Relaxed structures: P6/mmm NdGa2(0001) on P4/nmm ZrSiS(001)

5 cells of NdGa2(0001) on 6 of ZrSiS(001), with [1-100] along [100]; the film is strained by +0.5% and −3.3% in the plane and +2.0% along its normal. The learned potential PET-MAD placed the film on the substrate, for up to three pairs of terminations. DFT then relaxed up to 6 Å on each side of the interface, with the rest of the substrate held and the rest of the film rigid, and the same atoms of each slab alone.

The interface (30 Ga, 15 Nd, 24 S, 24 Si and 24 Zr atoms), relaxed in r2SCAN+rVV10:
117
Lattice="-7.0876 0 0 -3.5438 -10.6314 0 0 0 40.96" pbc="T T F"
S -8.859 -10.629 6.703
S -5.315 -10.629 6.703
S -8.859 -7.085 6.703
S -5.315 -7.085 6.703
S -5.315 -3.542 6.703
S -1.771 -3.542 6.703
Zr -7.086 -8.858 7.658
Zr -3.542 -8.858 7.658
Zr -7.086 -5.314 7.658
Zr -3.542 -5.314 7.658
Zr -7.086 -1.77 7.658
Zr -3.542 -1.77 7.658
Si -8.86 -8.86 9.82
Si -5.316 -8.86 9.82
Si -7.09 -7.087 9.819
Si -3.546 -7.087 9.819
Si -5.316 -5.316 9.82
Si -1.772 -5.316 9.82
Si -7.09 -3.543 9.819
Si -3.546 -3.543 9.819
Si -5.316 -1.772 9.82
Si -1.772 -1.772 9.82
Si -3.546 0.001 9.819
Si -0.002 0.001 9.819
Zr -8.86 -7.088 11.98
Zr -5.316 -7.088 11.98
Zr -5.316 -3.544 11.98
Zr -1.772 -3.544 11.98
Zr -5.316 0 11.98
Zr -1.772 0 11.98
S -7.088 -8.86 12.865
S -3.544 -8.86 12.865
S -7.088 -5.316 12.865
S -3.544 -5.316 12.865
S -7.088 -1.772 12.865
S -3.544 -1.772 12.865
S -8.86 -7.088 14.847
S -5.316 -7.088 14.847
S -5.316 -3.544 14.847
S -1.772 -3.544 14.847
S -5.316 0 14.847
S -1.772 0 14.847
Zr -7.088 -8.86 15.731
Zr -3.544 -8.86 15.731
Zr -7.088 -5.316 15.731
Zr -3.544 -5.316 15.731
Zr -7.088 -1.772 15.731
Zr -3.544 -1.772 15.731
Si -8.86 -8.857 17.9
Si -5.315 -8.87 17.935
Si -7.084 -7.088 17.919
Si -3.547 -7.088 17.92
Si -5.316 -5.322 17.903
Si -1.771 -5.305 17.921
Si -7.1 -3.544 17.921
Si -3.532 -3.543 17.921
Si -5.316 -1.772 17.897
Si -3.53 -0.002 17.924
Si -0.013 0 17.924
Si -1.772 -1.769 17.951
Zr -8.859 -7.097 20.009
Zr -5.314 -7.075 20.037
Zr -5.316 -3.538 19.984
Zr -5.318 -0.006 19.983
Zr -5.316 -10.628 20.113
Zr -1.771 -3.553 20.092
S -7.133 -8.878 21.191
S -3.502 -8.856 21.209
S -7.067 -5.323 21.177
S -3.565 -5.296 21.165
S -3.622 -1.771 21.246
S -7.009 -1.778 21.268
Nd -8.887 -10.424 23.294
Nd -5.353 -4.018 23.303
Nd -5.353 -8.371 23.417
Nd -8.895 -6.085 23.371
Nd -1.801 -1.874 23.459
Ga -4.139 -10.407 25.388
Ga -7.72 -8.279 25.409
Ga -4.168 -6.158 25.376
Ga -7.692 -4.031 25.369
Ga -6.558 -10.408 25.494
Ga -6.547 -6.16 25.524
Ga -3.011 -4.031 25.494
Ga -4.173 -1.906 25.477
Ga -3.002 -8.273 25.558
Ga -6.54 -1.904 25.572
Nd -8.9 -10.406 27.644
Nd -5.367 -8.283 27.643
Nd -8.904 -6.15 27.635
Nd -5.358 -4.04 27.637
Nd -1.817 -1.906 27.65
Ga -6.552 -10.41 29.783
Ga -4.168 -10.409 29.786
Ga -7.711 -8.283 29.786
Ga -3.008 -8.284 29.783
Ga -6.552 -6.157 29.783
Ga -4.168 -6.157 29.786
Ga -7.711 -4.03 29.786
Ga -3.008 -4.031 29.783
Ga -6.552 -1.905 29.783
Ga -4.168 -1.904 29.786
Nd -8.897 -10.411 32.034
Nd -5.353 -8.285 32.034
Nd -8.897 -6.159 32.034
Nd -5.353 -4.032 32.034
Nd -1.81 -1.906 32.034
Ga -6.555 -10.422 34.062
Ga -4.162 -10.421 34.058
Ga -7.705 -8.295 34.058
Ga -3.012 -8.295 34.062
Ga -6.555 -6.169 34.062
Ga -4.162 -6.169 34.058
Ga -7.705 -4.042 34.058
Ga -3.012 -4.043 34.062
Ga -6.555 -1.917 34.062
Ga -4.162 -1.916 34.058

The strained slab of P6/mmm NdGa2(0001) alone (30 Ga and 15 Nd atoms), relaxed in r2SCAN+rVV10:
45
Lattice="-7.0876 0 0 -3.5438 -10.6314 0 0 0 24" pbc="T T F"
Nd -8.889 -10.407 6.762
Nd -5.344 -8.283 6.763
Nd -8.888 -6.156 6.763
Nd -5.345 -4.03 6.764
Nd -1.8 -1.901 6.764
Ga -4.156 -10.414 8.723
Ga -7.701 -8.287 8.723
Ga -4.156 -6.161 8.722
Ga -7.7 -4.034 8.722
Ga -4.157 -1.908 8.721
Ga -6.549 -10.411 8.929
Ga -3.005 -8.286 8.934
Ga -6.549 -6.159 8.929
Ga -3.005 -4.033 8.931
Ga -6.549 -1.906 8.931
Nd -8.909 -10.413 11.018
Nd -5.365 -8.286 11.019
Nd -8.909 -6.16 11.019
Nd -5.366 -4.034 11.018
Nd -1.821 -1.907 11.02
Ga -6.556 -10.413 13.163
Ga -4.172 -10.412 13.166
Ga -7.715 -8.286 13.166
Ga -3.012 -8.287 13.163
Ga -6.556 -6.16 13.163
Ga -4.172 -6.159 13.166
Ga -7.715 -4.033 13.166
Ga -3.012 -4.034 13.163
Ga -6.556 -1.908 13.163
Ga -4.172 -1.907 13.166
Nd -8.901 -10.414 15.414
Nd -5.357 -8.288 15.414
Nd -8.901 -6.161 15.414
Nd -5.357 -4.035 15.414
Nd -1.814 -1.909 15.414
Ga -6.559 -10.425 17.441
Ga -4.166 -10.424 17.438
Ga -7.709 -8.298 17.438
Ga -3.016 -8.298 17.441
Ga -6.559 -6.172 17.441
Ga -4.166 -6.171 17.438
Ga -7.709 -4.045 17.438
Ga -3.016 -4.046 17.441
Ga -6.559 -1.919 17.441
Ga -4.166 -1.919 17.438

The interface (30 Ga, 15 Nd, 24 S, 24 Si and 24 Zr atoms), relaxed in r2SCAN+rVV10:
117
Lattice="-7.0876 0 0 -3.5438 -10.6314 0 0 0 40.96" pbc="T T F"
S -8.859 -10.629 6.588
S -5.315 -10.629 6.588
S -8.859 -7.085 6.588
S -5.315 -7.085 6.588
S -5.315 -3.542 6.588
S -1.771 -3.542 6.588
Zr -7.086 -8.858 7.544
Zr -3.542 -8.858 7.544
Zr -7.086 -5.314 7.544
Zr -3.542 -5.314 7.544
Zr -7.086 -1.77 7.544
Zr -3.542 -1.77 7.544
Si -8.86 -8.86 9.705
Si -5.316 -8.86 9.705
Si -7.09 -7.087 9.705
Si -3.546 -7.087 9.705
Si -5.316 -5.316 9.705
Si -1.772 -5.316 9.705
Si -7.09 -3.543 9.705
Si -3.546 -3.543 9.705
Si -5.316 -1.772 9.705
Si -1.772 -1.772 9.705
Si -3.546 0.001 9.705
Si -0.002 0.001 9.705
Zr -8.86 -7.088 11.866
Zr -5.316 -7.088 11.866
Zr -5.316 -3.544 11.866
Zr -1.772 -3.544 11.866
Zr -5.316 0 11.866
Zr -1.772 0 11.866
S -7.088 -8.86 12.75
S -3.544 -8.86 12.75
S -7.088 -5.316 12.75
S -3.544 -5.316 12.75
S -7.088 -1.772 12.75
S -3.544 -1.772 12.75
S -8.86 -7.088 14.733
S -5.316 -7.088 14.733
S -5.316 -3.544 14.733
S -1.772 -3.544 14.733
S -5.316 0 14.733
S -1.772 0 14.733
Zr -7.088 -8.86 15.617
Zr -3.544 -8.86 15.617
Zr -7.088 -5.316 15.617
Zr -3.544 -5.316 15.617
Zr -7.088 -1.772 15.617
Zr -3.544 -1.772 15.617
Si -8.86 -8.86 17.784
Si -5.315 -8.866 17.803
Si -7.088 -7.088 17.794
Si -3.544 -7.088 17.796
Si -5.316 -5.316 17.785
Si -1.772 -5.309 17.803
Si -7.095 -3.544 17.809
Si -3.536 -3.545 17.808
Si -5.316 -1.772 17.787
Si -1.772 -1.772 17.819
Si -3.536 0 17.809
Si -0.008 0.001 17.808
Zr -8.859 -10.621 19.908
Zr -8.86 -7.09 19.921
Zr -5.315 -7.085 19.922
Zr -5.316 -3.555 19.909
Zr -5.316 -10.62 19.99
Zr -1.771 -3.557 19.99
S -7.115 -8.83 20.919
S -3.515 -8.833 20.922
S -7.06 -5.346 20.92
S -3.572 -5.343 20.922
S -7.051 -1.773 20.922
S -3.58 -1.771 20.922
Ga -7.643 -8.185 23.299
Ga -2.983 -8.185 23.311
Ga -6.53 -6.001 23.301
Ga -4.103 -6.002 23.312
Ga -6.533 -1.778 23.32
Ga -4.097 -1.776 23.32
Ga -6.476 -10.296 23.605
Ga -4.155 -10.296 23.596
Ga -7.698 -3.89 23.603
Ga -2.931 -3.89 23.593
Nd -8.859 -10.281 25.364
Nd -5.314 -8.116 25.399
Nd -8.859 -6.07 25.398
Nd -5.314 -3.905 25.364
Nd -1.771 -1.778 25.487
Ga -6.507 -10.283 27.534
Ga -4.123 -10.282 27.537
Ga -7.667 -8.156 27.537
Ga -2.963 -8.157 27.534
Ga -6.507 -6.031 27.534
Ga -4.123 -6.03 27.537
Ga -7.667 -3.904 27.537
Ga -2.963 -3.904 27.534
Ga -6.507 -1.778 27.534
Ga -4.123 -1.777 27.537
Nd -8.853 -10.282 29.784
Nd -5.309 -8.155 29.784
Nd -8.853 -6.029 29.784
Nd -5.309 -3.903 29.784
Nd -1.765 -1.777 29.784
Ga -6.508 -10.285 32.132
Ga -4.12 -10.285 32.127
Ga -7.663 -8.159 32.127
Ga -2.965 -8.159 32.132
Ga -6.508 -6.032 32.132
Ga -4.12 -6.032 32.127
Ga -7.663 -3.906 32.127
Ga -2.965 -3.906 32.132
Ga -6.508 -1.78 32.132
Ga -4.12 -1.78 32.127
Nd -8.86 -10.281 34.15
Nd -5.316 -8.154 34.15
Nd -8.86 -6.028 34.15
Nd -5.316 -3.902 34.15
Nd -1.772 -1.775 34.15

The strained slab of P6/mmm NdGa2(0001) alone (30 Ga and 15 Nd atoms), relaxed in r2SCAN+rVV10:
45
Lattice="-7.0876 0 0 -3.5438 -10.6314 0 0 0 24" pbc="T T F"
Ga -6.504 -10.286 6.675
Ga -4.125 -10.287 6.676
Ga -7.669 -8.161 6.676
Ga -2.96 -8.16 6.675
Ga -6.504 -6.033 6.675
Ga -4.125 -6.034 6.676
Ga -7.669 -3.908 6.676
Ga -2.96 -3.907 6.675
Ga -6.504 -1.781 6.674
Ga -4.125 -1.782 6.676
Nd -8.858 -10.286 8.615
Nd -5.314 -8.16 8.615
Nd -8.858 -6.033 8.615
Nd -5.314 -3.907 8.615
Nd -1.77 -1.781 8.615
Ga -6.507 -10.286 10.828
Ga -4.123 -10.285 10.831
Ga -7.667 -8.159 10.831
Ga -2.964 -8.159 10.828
Ga -6.507 -6.033 10.828
Ga -4.123 -6.032 10.831
Ga -7.667 -3.906 10.831
Ga -2.964 -3.907 10.828
Ga -6.507 -1.781 10.828
Ga -4.123 -1.78 10.831
Nd -8.853 -10.284 13.078
Nd -5.309 -8.158 13.078
Nd -8.853 -6.032 13.078
Nd -5.309 -3.905 13.078
Nd -1.765 -1.779 13.078
Ga -6.508 -10.287 15.426
Ga -4.12 -10.287 15.422
Ga -7.664 -8.161 15.422
Ga -2.965 -8.161 15.426
Ga -6.508 -6.035 15.426
Ga -4.12 -6.035 15.422
Ga -7.664 -3.909 15.422
Ga -2.965 -3.908 15.426
Ga -6.508 -1.782 15.426
Ga -4.12 -1.782 15.422
Nd -8.86 -10.283 17.445
Nd -5.316 -8.157 17.445
Nd -8.86 -6.03 17.445
Nd -5.316 -3.904 17.445
Nd -1.772 -1.778 17.445
